Relaxed structures: Fm-3m Co2FeAl(110) on Im-3m Mo(110)

2 cells of Co2FeAl(110) on 6 of Mo(110), with [001] along [1-1-1]; the film is strained by −3.4% and −3.4% in the plane and +3.7% along its normal. The learned potential PET-MAD placed the film on the substrate, for up to three pairs of terminations. DFT then relaxed up to 6 Å on each side of the interface, with the rest of the substrate held and the rest of the film rigid, and the same atoms of each slab alone.

The interface (12 Al, 24 Co, 12 Fe and 36 Mo atoms), relaxed in r2SCAN+rVV10:
84
Lattice="-5.4539 0 0 0 -7.713 0 0 0 38.4" pbc="T T F"
Mo -4.546 -6.425 7.418
Mo -1.819 -6.425 7.418
Mo -2.728 -3.854 7.418
Mo -0.001 -3.854 7.418
Mo -3.637 -1.283 7.418
Mo -0.91 -1.283 7.418
Mo -3.636 -5.142 9.538
Mo -0.909 -5.142 9.538
Mo -4.545 -2.571 9.538
Mo -1.818 -2.571 9.538
Mo -2.727 0 9.538
Mo 0 0 9.538
Mo -4.545 -6.428 11.764
Mo -1.818 -6.428 11.764
Mo -2.727 -3.857 11.764
Mo 0 -3.857 11.764
Mo -3.636 -1.286 11.764
Mo -0.909 -1.286 11.764
Mo -3.64 -5.141 13.989
Mo -0.911 -5.141 13.99
Mo -4.545 -2.572 13.983
Mo -1.818 -2.571 13.983
Mo -5.452 -0.001 13.99
Mo -2.723 -0.001 13.989
Mo -4.544 -6.431 16.204
Mo -1.819 -6.425 16.204
Mo -5.453 -3.862 16.201
Mo -2.727 -3.86 16.203
Mo -3.636 -1.282 16.204
Mo -0.91 -1.28 16.201
Mo -3.555 -5.098 18.425
Mo -0.84 -5.106 18.42
Mo -4.533 -2.576 18.411
Mo -1.828 -2.566 18.411
Mo -2.808 -0.043 18.425
Mo -0.069 -0.036 18.42
Co -4.571 -4.49 20.644
Co -1.882 -4.491 20.633
Co -4.473 -0.644 20.632
Co -1.784 -0.645 20.643
Fe -3.176 -6.424 20.718
Al -0.45 -6.424 20.748
Fe -3.178 -2.568 20.718
Al -0.451 -2.567 20.744
Co -4.543 -6.425 22.738
Co -1.811 -6.423 22.738
Al -3.19 -4.496 22.714
Fe -0.462 -4.494 22.722
Co -4.543 -2.566 22.741
Co -1.812 -2.569 22.741
Al -3.165 -0.64 22.713
Fe -0.439 -0.642 22.722
Fe -3.177 -6.424 24.764
Al -0.45 -6.424 24.77
Co -4.54 -4.496 24.755
Co -1.82 -4.496 24.755
Fe -3.177 -2.568 24.767
Al -0.45 -2.568 24.771
Co -4.535 -0.639 24.755
Co -1.815 -0.639 24.755
Co -4.541 -6.424 26.791
Co -1.814 -6.424 26.791
Al -3.177 -4.496 26.791
Fe -0.45 -4.496 26.791
Co -4.541 -2.568 26.791
Co -1.814 -2.568 26.791
Al -3.177 -0.639 26.791
Fe -0.45 -0.639 26.791
Fe -3.177 -6.424 28.86
Al -0.45 -6.424 28.86
Co -4.541 -4.496 28.86
Co -1.814 -4.496 28.86
Fe -3.177 -2.568 28.86
Al -0.45 -2.568 28.86
Co -4.541 -0.639 28.86
Co -1.814 -0.639 28.86
Co -4.541 -6.424 30.929
Co -1.814 -6.424 30.929
Al -3.177 -4.496 30.929
Fe -0.45 -4.496 30.929
Co -4.541 -2.568 30.929
Co -1.814 -2.568 30.929
Al -3.177 -0.639 30.929
Fe -0.45 -0.639 30.929

The strained slab of Fm-3m Co2FeAl(110) alone (12 Al, 24 Co and 12 Fe atoms), relaxed in r2SCAN+rVV10:
48
Lattice="-5.4539 0 0 0 -7.713 0 0 0 24" pbc="T T F"
Al -0.448 -6.425 6.824
Al -0.448 -2.569 6.824
Co -4.533 -4.497 6.949
Co -1.816 -4.497 6.949
Co -4.533 -0.64 6.949
Co -1.816 -0.64 6.949
Fe -3.175 -6.425 7.002
Fe -3.175 -2.568 7.002
Co -4.55 -6.425 8.954
Co -1.799 -6.425 8.953
Al -3.175 -4.497 8.991
Fe -0.448 -4.497 8.955
Co -4.55 -2.569 8.954
Co -1.799 -2.569 8.953
Al -3.175 -0.64 8.991
Fe -0.448 -0.64 8.955
Fe -3.175 -6.425 11.003
Al -0.448 -6.425 11.009
Co -4.538 -4.497 10.999
Co -1.811 -4.497 10.999
Fe -3.175 -2.569 11.003
Al -0.448 -2.569 11.009
Co -4.538 -0.641 10.999
Co -1.811 -0.641 10.999
Co -4.538 -6.425 13.035
Co -1.812 -6.425 13.035
Al -3.175 -4.497 13.035
Fe -0.448 -4.497 13.035
Co -4.538 -2.569 13.035
Co -1.812 -2.569 13.035
Al -3.175 -0.641 13.035
Fe -0.448 -0.641 13.035
Fe -3.175 -6.425 15.104
Al -0.448 -6.425 15.104
Co -4.538 -4.497 15.104
Co -1.812 -4.497 15.104
Fe -3.175 -2.569 15.104
Al -0.448 -2.569 15.104
Co -4.538 -0.641 15.104
Co -1.812 -0.641 15.104
Co -4.538 -6.425 17.173
Co -1.812 -6.425 17.173
Al -3.175 -4.497 17.173
Fe -0.448 -4.497 17.173
Co -4.538 -2.569 17.173
Co -1.812 -2.569 17.173
Al -3.175 -0.641 17.173
Fe -0.448 -0.641 17.173
